Relaxed structures from a DFT study of these cases:
- atomic C on the Si-terminated Mo3Si(110) surface; 1.5 C atoms/nm²
- subsurface interstitial C under the Si-terminated Mo3Si(110) surface; 1.5 C atoms/nm²
- inward diffusion of C at the Si-terminated Mo3Si(110) surface; 1.5 C atoms/nm²
- outward diffusion of C at the Si-terminated Mo3Si(110) surface; 1.5 C atoms/nm²
- the transition state for diffusion of C into the Si-terminated Mo3Si(110) surface; 1.5 C atoms/nm²

They can include metastable forms, forms that only their symmetry keeps from distorting, and reference structures, such as a clean host or a free molecule. Many lattices were held, and may come from another functional. Learned potentials proposed many of the starting structures, and made any amorphous part.

A slab (1 C, 36 Mo and 16 Si atoms), relaxed in rev-vdW-DF2 with the first 16 atoms held:
53
Lattice="8.4742 0 0 -2.8247 7.9895 0 0 0 23.9" pbc="T T F"
Si 0 0 5.5
Si 4.237 0 5.5
Si -1.412 3.995 5.5
Si 2.825 3.995 5.5
Mo 6.356 1.498 6.365
Mo 0.706 2.497 6.365
Mo 0.706 5.493 6.365
Mo 3.531 6.491 6.365
Mo 2.119 0 7.23
Mo 3.531 1.997 7.23
Mo 4.943 3.995 7.23
Mo -2.119 5.992 7.23
Mo 7.768 0.499 8.095
Mo -0.706 3.495 8.095
Mo 2.119 4.494 8.095
Mo 2.119 7.49 8.095
Si 1.41 1.998 8.933
Si 5.651 1.996 8.935
Si 0.002 5.991 8.934
Si 4.236 5.993 8.935
Mo 3.512 0.514 9.829
Mo 3.548 3.484 9.836
Mo 6.339 4.505 9.836
Mo -2.1 7.475 9.829
Mo 6.356 0 10.674
Mo -0.704 1.994 10.66
Mo 0.706 3.995 10.659
Mo 2.117 5.995 10.66
Mo 2.11 1.494 11.556
Mo 4.944 2.493 11.557
Mo 4.943 5.496 11.557
Mo -0.698 6.496 11.556
Si 4.24 0.002 12.423
Si -1.406 3.99 12.403
Si 2.819 3.999 12.403
Si 5.646 7.987 12.422
Mo 6.445 1.459 13.276
Mo 0.635 2.55 13.26
Mo 0.777 5.439 13.261
Mo 3.442 6.531 13.276
Mo 2.118 0 14.114
Mo 3.518 2.005 14.122
Mo 4.943 3.995 14.122
Mo -2.106 5.985 14.122
Mo 7.844 0.433 15.076
Mo -0.81 3.586 15.144
Mo 2.222 4.404 15.144
Mo 2.043 7.556 15.076
Si 5.703 1.951 15.668
Si 1.299 2.051 15.681
Si 0.113 5.938 15.681
Si 4.184 6.038 15.668
C 0.706 3.995 16.398

A slab (1 C, 36 Mo and 16 Si atoms), relaxed in rev-vdW-DF2 with the first 16 atoms held:
53
Lattice="8.4742 0 0 -2.8247 7.9895 0 0 0 23.9" pbc="T T F"
Si 0 0 5.5
Si 4.237 0 5.5
Si -1.412 3.995 5.5
Si 2.825 3.995 5.5
Mo 6.356 1.498 6.365
Mo 0.706 2.497 6.365
Mo 0.706 5.493 6.365
Mo 3.531 6.491 6.365
Mo 2.119 0 7.23
Mo 3.531 1.997 7.23
Mo 4.943 3.995 7.23
Mo -2.119 5.992 7.23
Mo 7.768 0.499 8.095
Mo -0.706 3.495 8.095
Mo 2.119 4.494 8.095
Mo 2.119 7.49 8.095
Si 1.412 1.998 8.937
Si 5.653 1.997 8.941
Si 0.011 5.983 8.921
Si 4.233 5.994 8.931
Mo 3.507 0.519 9.836
Mo 3.55 3.485 9.836
Mo 6.333 4.499 9.827
Mo -2.1 7.475 9.818
Mo 6.349 0.005 10.665
Mo -0.693 1.996 10.696
Mo 0.72 3.979 10.678
Mo 2.118 5.993 10.661
Mo -0.696 6.46 11.5
Mo 2.099 1.515 11.566
Mo 4.943 2.495 11.566
Mo 4.944 5.488 11.551
Si 4.259 0.029 12.393
Si 8.469 0.001 12.387
Si -1.381 3.961 12.419
Si 2.823 3.987 12.427
Mo 0.802 5.449 13.239
Mo 6.442 1.459 13.297
Mo 3.466 6.58 13.255
Mo 0.691 2.555 13.475
Mo -0.669 7.862 13.97
Mo 4.878 3.99 14.11
Mo 6.338 5.96 14.071
Mo 3.511 1.997 14.162
Mo 7.955 0.517 15.059
Mo -0.955 3.688 15.084
Mo 2.217 4.627 15.099
Mo 2.051 7.567 15.058
C 1.52 1.323 15.169
Si 0.059 6.013 15.633
Si 4.222 6.131 15.647
Si 5.7 1.974 15.675
Si 1.102 2.682 16.266

A slab (1 C, 36 Mo and 16 Si atoms), relaxed in rev-vdW-DF2 with the first 16 atoms held:
53
Lattice="8.4742 0 0 -2.8247 7.9895 0 0 0 23.9" pbc="T T F"
Si 0 0 5.5
Si 4.237 0 5.5
Si -1.412 3.995 5.5
Si 2.825 3.995 5.5
Mo 6.356 1.498 6.365
Mo 0.706 2.497 6.365
Mo 0.706 5.493 6.365
Mo 3.531 6.491 6.365
Mo 2.119 0 7.23
Mo 3.531 1.997 7.23
Mo 4.943 3.995 7.23
Mo -2.119 5.992 7.23
Mo 7.768 0.499 8.095
Mo -0.706 3.495 8.095
Mo 2.119 4.494 8.095
Mo 2.119 7.49 8.095
Si 1.406 1.99 8.935
Si 5.679 1.977 8.93
Si -0.005 5.996 8.935
Si 4.242 6.001 8.934
Mo 3.589 3.454 9.749
Mo 3.509 0.505 9.84
Mo 6.342 4.513 9.84
Mo -2.099 7.476 9.842
Mo -0.7 1.992 10.696
Mo 0.691 3.995 10.651
Mo 2.112 6.007 10.651
Mo 3.538 7.985 10.696
Mo 4.966 2.48 11.542
Mo 2.094 1.486 11.564
Mo 4.946 5.521 11.565
Mo -0.693 6.482 11.594
Si 2.871 3.967 12.088
Si -1.411 4.008 12.441
Si 1.398 7.982 12.441
Si 8.467 0.006 12.461
Mo 6.424 1.446 13.293
Mo 0.651 2.59 13.339
Mo 0.822 5.409 13.329
Mo 3.425 6.513 13.339
C 2.55 4.169 13.869
Mo 3.468 2.037 14.124
Mo 4.885 4.037 14.124
Mo 2.096 0.014 14.16
Mo 6.333 6.006 14.159
Mo 7.809 0.469 15.11
Mo -0.855 3.573 15.086
Mo 1.993 7.599 15.087
Si 5.653 1.99 15.643
Mo 2.124 4.492 15.676
Si 0.041 5.96 15.679
Si 1.283 2.038 15.794
Si 4.156 6.097 15.791

A slab (1 C, 36 Mo and 16 Si atoms), relaxed in rev-vdW-DF2 with the first 16 atoms held:
53
Lattice="8.4742 0 0 -2.8247 7.9895 0 0 0 23.9" pbc="T T F"
Si 0 0 5.5
Si 4.237 0 5.5
Si -1.412 3.995 5.5
Si 2.825 3.995 5.5
Mo 6.356 1.498 6.365
Mo 0.706 2.497 6.365
Mo 0.706 5.493 6.365
Mo 3.531 6.491 6.365
Mo 2.119 0 7.23
Mo 3.531 1.997 7.23
Mo 4.943 3.995 7.23
Mo -2.119 5.992 7.23
Mo 7.768 0.499 8.095
Mo -0.706 3.495 8.095
Mo 2.119 4.494 8.095
Mo 2.119 7.49 8.095
Si 1.413 1.998 8.939
Si 5.654 1.993 8.928
Si 0.009 5.995 8.938
Si 4.237 5.996 8.927
Mo 3.508 0.521 9.841
Mo 3.549 3.49 9.824
Mo 6.342 4.516 9.816
Mo -2.089 7.48 9.837
Mo 3.533 7.974 10.643
Mo -0.703 1.988 10.661
Mo 0.717 3.99 10.675
Mo 2.126 5.983 10.669
Mo 4.943 2.488 11.529
Mo 4.953 5.495 11.548
Mo 2.097 1.527 11.59
Mo -0.684 6.492 11.568
Si -1.394 4.029 12.312
Si 0.027 0.012 12.415
Si 2.839 3.985 12.435
Si 1.388 7.946 12.406
Mo 6.372 1.361 13.184
Mo 0.785 5.402 13.341
Mo 3.488 6.526 13.256
Mo 0.583 2.595 13.379
Mo 2.153 0.036 14.126
Mo 3.575 2.019 14.109
Mo -2.045 6.006 14.125
Mo 5.124 3.96 14.151
C 7.093 2.668 14.492
Mo 7.925 0.492 15.071
Mo 2.338 4.445 15.07
Mo 2.13 7.547 15.058
Si 4.283 6.077 15.639
Si 1.54 2.024 15.744
Mo -0.334 3.697 15.728
Si 0.159 6.124 15.737
Si 5.731 1.929 15.771

A slab (1 C, 36 Mo and 16 Si atoms), relaxed in rev-vdW-DF2 with the first 16 atoms held:
53
Lattice="8.4742 0 0 -2.8247 7.9895 0 0 0 23.9" pbc="T T F"
Si 0 0 5.5
Si 4.237 0 5.5
Si -1.412 3.995 5.5
Si 2.825 3.995 5.5
Mo 6.356 1.498 6.365
Mo 0.706 2.497 6.365
Mo 0.706 5.493 6.365
Mo 3.531 6.491 6.365
Mo 2.119 0 7.23
Mo 3.531 1.997 7.23
Mo 4.943 3.995 7.23
Mo -2.119 5.992 7.23
Mo 7.768 0.499 8.095
Mo -0.706 3.495 8.095
Mo 2.119 4.494 8.095
Mo 2.119 7.49 8.095
Si 1.418 1.986 8.903
Si 5.612 1.97 8.918
Si -0.024 5.991 8.946
Si 4.23 5.983 8.936
Mo 3.513 0.459 9.848
Mo 3.537 3.434 9.849
Mo 6.309 4.517 9.816
Mo -2.14 7.467 9.962
Mo 7.685 2.174 10.498
Mo 0.736 4.016 10.653
Mo 2.146 5.973 10.686
Mo 3.566 7.939 10.696
Mo 2.074 1.415 11.536
Mo 4.944 2.395 11.568
Mo 4.913 5.342 11.598
Mo -0.668 6.381 11.606
C -0.166 0.814 11.754
Si 2.804 3.845 12.441
Si 7.049 3.922 12.437
Si 1.43 7.882 12.448
Si 5.68 7.442 12.865
Mo 6.527 1.262 13.239
Mo 0.58 2.423 13.284
Mo 0.805 5.28 13.336
Mo 3.413 6.344 13.356
Mo 3.534 1.82 14.127
Mo 4.953 3.794 14.149
Mo -0.632 7.779 14.224
Mo 6.45 5.687 14.344
Mo 2.203 4.241 15.147
Mo 7.841 0.269 15.218
Mo -0.748 3.359 15.162
Mo 2.079 7.384 15.156
Si 5.745 1.771 15.636
Si 1.362 1.847 15.671
Si 4.185 5.839 15.736
Si 0.163 5.749 15.769

A slab (1 C, 36 Mo and 16 Si atoms), relaxed in rev-vdW-DF2 with the first 16 atoms held:
53
Lattice="8.4742 0 0 -2.8247 7.9895 0 0 0 23.9" pbc="T T F"
Si 0 0 5.5
Si 4.237 0 5.5
Si -1.412 3.995 5.5
Si 2.825 3.995 5.5
Mo 6.356 1.498 6.365
Mo 0.706 2.497 6.365
Mo 0.706 5.493 6.365
Mo 3.531 6.491 6.365
Mo 2.119 0 7.23
Mo 3.531 1.997 7.23
Mo 4.943 3.995 7.23
Mo -2.119 5.992 7.23
Mo 7.768 0.499 8.095
Mo -0.706 3.495 8.095
Mo 2.119 4.494 8.095
Mo 2.119 7.49 8.095
Si 5.668 2.025 8.931
Si -0.02 5.965 8.931
Si 1.351 2.041 8.956
Si 4.231 5.996 8.97
Mo 3.411 0.584 9.609
Mo 3.545 3.487 9.882
Mo 6.343 4.503 9.875
Mo -2.106 7.48 9.882
Mo 6.332 0.018 10.703
Mo -0.697 1.991 10.725
Mo 0.715 3.989 10.725
Mo 2.093 6.009 10.703
C 4.073 0.117 11.371
Mo 2.148 1.477 11.63
Mo 4.924 2.397 11.62
Mo 4.949 5.489 11.614
Mo -0.619 6.543 11.62
Si -1.402 3.987 12.459
Si 2.85 3.99 12.48
Si -2.812 7.968 12.48
Si 1.45 7.962 13.12
Mo 6.48 1.431 13.39
Mo 0.652 2.535 13.355
Mo 0.811 5.398 13.39
Mo 3.508 6.508 13.404
Mo 4.986 3.971 14.194
Mo -2.082 5.959 14.194
Mo 2.062 0.008 14.314
Mo 3.504 2.048 14.315
Mo 7.851 0.431 15.206
Mo -0.761 3.534 15.18
Mo 2.211 4.439 15.206
Mo 2.176 7.45 15.398
Si 5.733 1.933 15.777
Si 1.32 2.063 15.788
Si 0.088 5.935 15.776
Si 4.255 5.979 15.765

A slab (1 C, 36 Mo and 16 Si atoms), relaxed in rev-vdW-DF2 with the first 16 atoms held:
53
Lattice="8.4742 0 0 -2.8247 7.9895 0 0 0 23.9" pbc="T T F"
Si 0 0 5.5
Si 4.237 0 5.5
Si -1.412 3.995 5.5
Si 2.825 3.995 5.5
Mo 6.356 1.498 6.365
Mo 0.706 2.497 6.365
Mo 0.706 5.493 6.365
Mo 3.531 6.491 6.365
Mo 2.119 0 7.23
Mo 3.531 1.997 7.23
Mo 4.943 3.995 7.23
Mo -2.119 5.992 7.23
Mo 7.768 0.499 8.095
Mo -0.706 3.495 8.095
Mo 2.119 4.494 8.095
Mo 2.119 7.49 8.095
Si 1.422 1.994 8.93
Si 5.658 1.996 8.943
Si -0.001 6.033 8.92
Si 4.248 6.004 8.931
Mo 3.59 3.498 9.827
Mo 6.344 4.51 9.831
Mo 3.532 0.531 9.864
Mo -2.078 7.49 9.861
Mo 0.644 4.029 10.53
Mo 2.131 6.004 10.638
Mo 7.751 1.975 10.677
Mo 3.533 7.982 10.69
Mo 2.113 1.555 11.573
Mo 4.985 2.48 11.589
Mo 5.006 5.555 11.563
Mo -0.655 6.48 11.59
C 1.608 3.559 12.231
Si 0.046 0.007 12.441
Si 7.032 3.987 12.445
Si 1.419 7.97 12.452
Si 3.253 4.122 12.616
Mo 0.897 5.304 13.27
Mo 3.509 6.578 13.342
Mo 6.434 1.398 13.35
Mo 0.463 2.443 13.465
Mo 3.575 1.949 14.224
Mo -2.07 5.977 14.159
Mo -0.676 7.986 14.156
Mo 5.053 3.958 14.291
Mo 2.055 7.496 15.14
Mo 7.86 0.394 15.213
Mo -0.774 3.523 15.276
Mo 2.265 4.398 15.253
Si 0.119 5.889 15.638
Si 4.214 6.008 15.734
Si 5.76 1.87 15.763
Si 1.388 1.998 15.785

A slab (1 C, 36 Mo and 16 Si atoms), relaxed in rev-vdW-DF2 with the first 16 atoms held:
53
Lattice="8.4742 0 0 -2.8247 7.9895 0 0 0 23.9" pbc="T T F"
Si 0 0 5.5
Si 4.237 0 5.5
Si -1.412 3.995 5.5
Si 2.825 3.995 5.5
Mo 6.356 1.498 6.365
Mo 0.706 2.497 6.365
Mo 0.706 5.493 6.365
Mo 3.531 6.491 6.365
Mo 2.119 0 7.23
Mo 3.531 1.997 7.23
Mo 4.943 3.995 7.23
Mo -2.119 5.992 7.23
Mo 7.768 0.499 8.095
Mo -0.706 3.495 8.095
Mo 2.119 4.494 8.095
Mo 2.119 7.49 8.095
Si 1.361 1.951 8.87
Si 4.258 6.066 8.922
Si 5.683 1.953 8.95
Si 0.013 5.985 8.975
Mo 3.744 3.633 9.658
Mo 3.483 0.513 9.902
Mo 6.392 4.464 9.878
Mo -2.115 7.416 9.881
Mo 7.747 1.913 10.727
Mo 0.838 3.806 10.725
Mo 2.093 5.927 10.7
Mo 3.494 7.924 10.713
C 2.751 2.5 10.83
Mo 4.865 2.385 11.606
Mo 4.914 5.402 11.603
Mo -0.729 6.324 11.611
Mo 1.963 1.119 11.877
Si 6.999 3.852 12.464
Si 1.369 7.834 12.522
Si 5.504 7.797 12.542
Si 2.788 3.896 12.569
Mo 3.384 6.404 13.348
Mo 6.344 1.314 13.365
Mo 0.502 2.382 13.415
Mo 0.715 5.273 13.353
Mo 4.866 3.83 14.191
Mo 6.281 5.818 14.223
Mo 3.44 1.829 14.277
Mo -0.792 7.797 14.302
Mo 7.739 0.292 15.202
Mo -0.875 3.394 15.2
Mo 2.114 4.283 15.184
Mo 1.975 7.373 15.18
Si 4.093 5.871 15.732
Si 5.624 1.792 15.755
Si 1.25 1.885 15.787
Si 0.003 5.764 15.755

A slab (1 C, 36 Mo and 16 Si atoms), relaxed in rev-vdW-DF2 with the first 16 atoms held:
53
Lattice="8.4742 0 0 -2.8247 7.9895 0 0 0 23.9" pbc="T T F"
Si 0 0 5.5
Si 4.237 0 5.5
Si -1.412 3.995 5.5
Si 2.825 3.995 5.5
Mo 6.356 1.498 6.365
Mo 0.706 2.497 6.365
Mo 0.706 5.493 6.365
Mo 3.531 6.491 6.365
Mo 2.119 0 7.23
Mo 3.531 1.997 7.23
Mo 4.943 3.995 7.23
Mo -2.119 5.992 7.23
Mo 7.768 0.499 8.095
Mo -0.706 3.495 8.095
Mo 2.119 4.494 8.095
Mo 2.119 7.49 8.095
Si 1.41 1.997 8.933
Si 5.648 1.998 8.934
Si 0.004 5.989 8.934
Si 4.237 5.994 8.933
Mo 3.509 0.506 9.831
Mo 3.548 3.483 9.836
Mo 6.341 4.512 9.831
Mo -2.098 7.476 9.834
Mo 6.352 0.002 10.667
Mo 7.765 2 10.667
Mo 0.71 3.992 10.664
Mo 2.122 5.99 10.664
Mo 4.967 2.48 11.549
Mo 2.106 1.508 11.555
Mo 4.929 5.501 11.555
Mo -0.707 6.492 11.562
Si 8.463 0.008 12.4
Si -1.402 3.997 12.401
Si 2.819 3.999 12.402
Si 1.414 7.979 12.401
Mo 6.431 1.445 13.337
Mo 0.612 2.554 13.283
Mo 0.799 5.426 13.276
Mo 3.445 6.562 13.283
Mo 3.506 2.002 14.065
Mo 4.93 4.017 14.065
Mo -2.094 5.96 14.12
Mo -0.668 7.976 14.12
Mo 8.04 0.306 15.023
C 5.437 2.148 15.128
Mo -0.999 3.403 15.124
Mo 2.182 4.449 15.101
Mo 2.108 7.797 15.125
Si 1.363 2.048 15.653
Si 0.116 5.91 15.656
Si 4.171 6.021 15.653
Si 6.34 1.509 16.644

A slab (1 C, 36 Mo and 16 Si atoms), relaxed in rev-vdW-DF2 with the first 16 atoms held:
53
Lattice="8.4742 0 0 -2.8247 7.9895 0 0 0 23.9" pbc="T T F"
Si 0 0 5.5
Si 4.237 0 5.5
Si -1.412 3.995 5.5
Si 2.825 3.995 5.5
Mo 6.356 1.498 6.365
Mo 0.706 2.497 6.365
Mo 0.706 5.493 6.365
Mo 3.531 6.491 6.365
Mo 2.119 0 7.23
Mo 3.531 1.997 7.23
Mo 4.943 3.995 7.23
Mo -2.119 5.992 7.23
Mo 7.768 0.499 8.095
Mo -0.706 3.495 8.095
Mo 2.119 4.494 8.095
Mo 2.119 7.49 8.095
Si 1.413 1.998 8.926
Si 5.653 1.994 8.939
Si 0.008 5.989 8.927
Si 4.233 5.993 8.937
Mo 3.521 0.513 9.834
Mo 3.547 3.485 9.831
Mo 6.332 4.51 9.838
Mo -2.101 7.481 9.826
Mo -0.702 1.998 10.66
Mo 0.703 3.992 10.654
Mo 2.136 5.988 10.696
Mo 3.544 7.984 10.689
Mo 2.121 1.494 11.546
Mo -0.686 6.493 11.517
Mo 4.93 2.496 11.562
Mo 4.935 5.497 11.571
Si 2.834 3.977 12.414
Si 7.038 3.966 12.396
Si 1.463 7.947 12.449
Si -2.823 7.984 12.423
Mo 0.615 2.534 13.242
Mo 0.757 5.418 13.229
Mo 6.409 1.451 13.255
Mo 3.525 6.484 13.44
Mo -2.013 5.978 14.01
Mo 2.169 0.001 14.082
Mo 3.557 2 14.117
Mo 4.931 4.054 14.216
Mo 7.882 0.553 15.016
Mo -0.82 3.552 15.042
Mo 2.038 4.366 15.055
Mo 2.051 7.49 15.108
C 3.551 5.493 15.493
Si 0.032 5.938 15.638
Si 5.7 1.916 15.666
Si 1.359 1.99 15.654
Si 5.011 6.322 16.141

A slab (1 C, 36 Mo and 16 Si atoms), relaxed in rev-vdW-DF2 with the first 16 atoms held:
53
Lattice="8.4742 0 0 -2.8247 7.9895 0 0 0 23.9" pbc="T T F"
Si 0 0 5.5
Si 4.237 0 5.5
Si -1.412 3.995 5.5
Si 2.825 3.995 5.5
Mo 6.356 1.498 6.365
Mo 0.706 2.497 6.365
Mo 0.706 5.493 6.365
Mo 3.531 6.491 6.365
Mo 2.119 0 7.23
Mo 3.531 1.997 7.23
Mo 4.943 3.995 7.23
Mo -2.119 5.992 7.23
Mo 7.768 0.499 8.095
Mo -0.706 3.495 8.095
Mo 2.119 4.494 8.095
Mo 2.119 7.49 8.095
Si 1.409 1.999 8.934
Si 5.651 1.991 8.931
Si 0.007 5.993 8.93
Si 4.233 5.995 8.93
Mo 3.513 0.512 9.839
Mo 3.549 3.48 9.83
Mo 6.331 4.512 9.823
Mo -2.098 7.478 9.83
Mo 7.764 1.998 10.662
Mo 0.705 3.999 10.661
Mo 2.123 5.996 10.68
Mo 3.529 7.984 10.68
Mo 4.951 2.484 11.541
Mo 4.924 5.506 11.538
Mo -0.692 6.489 11.541
Mo 2.113 1.502 11.553
Si 8.461 0.004 12.402
Si -1.402 3.987 12.369
Si 2.817 4.004 12.402
Si 1.445 7.967 12.457
Mo 6.433 1.433 13.289
Mo 0.601 2.572 13.263
Mo 0.794 5.442 13.289
Mo 3.503 6.51 13.384
Mo 4.983 3.943 14.029
Mo -2.056 5.973 14.03
Mo 2.042 0.043 14.095
Mo 3.465 2.054 14.097
Mo 7.702 0.317 15.124
Mo -0.778 3.547 15.082
Mo 2.268 4.619 15.125
Mo 1.784 7.731 15.133
C 3.347 6.618 15.528
Si 1.283 2.088 15.645
Si 5.665 2.015 15.653
Si -0.008 5.976 15.651
Si 4.803 5.592 15.99

A slab (1 C, 36 Mo and 16 Si atoms), relaxed in rev-vdW-DF2 with the first 16 atoms held:
53
Lattice="8.4742 0 0 -2.8247 7.9895 0 0 0 23.9" pbc="T T F"
Si 0 0 5.5
Si 4.237 0 5.5
Si -1.412 3.995 5.5
Si 2.825 3.995 5.5
Mo 6.356 1.498 6.365
Mo 0.706 2.497 6.365
Mo 0.706 5.493 6.365
Mo 3.531 6.491 6.365
Mo 2.119 0 7.23
Mo 3.531 1.997 7.23
Mo 4.943 3.995 7.23
Mo -2.119 5.992 7.23
Mo 7.768 0.499 8.095
Mo -0.706 3.495 8.095
Mo 2.119 4.494 8.095
Mo 2.119 7.49 8.095
Si 1.451 2.005 8.92
Si 5.642 2.003 8.932
Si 0.005 6.005 8.931
Si 4.23 5.999 8.941
Mo 6.335 4.547 9.819
Mo -2.103 7.487 9.833
Mo 3.517 0.532 9.861
Mo 3.562 3.499 9.862
Mo -0.662 1.967 10.539
Mo 0.717 4.002 10.631
Mo 2.112 5.988 10.688
Mo 3.514 7.963 10.681
Mo 2.082 1.527 11.591
Mo 5 2.498 11.58
Mo 4.908 5.514 11.586
Mo -0.669 6.561 11.558
C 7.022 2.626 12.289
Si 4.22 0.025 12.443
Si 2.8 3.972 12.447
Si 5.646 7.938 12.445
Si -1.434 4.4 12.542
Mo 0.449 2.583 13.27
Mo 0.784 5.467 13.335
Mo 3.401 6.499 13.353
Mo 6.36 1.196 13.506
Mo 2.078 0.003 14.157
Mo 3.504 1.991 14.161
Mo 4.882 3.977 14.217
Mo 6.287 6.029 14.265
Mo 2.14 4.398 15.131
Mo -0.864 3.571 15.249
Mo 1.973 7.495 15.226
Mo 7.817 0.398 15.294
Si 1.264 2.041 15.638
Si 0.01 5.934 15.727
Si 5.642 1.934 15.811
Si 4.08 6.013 15.757
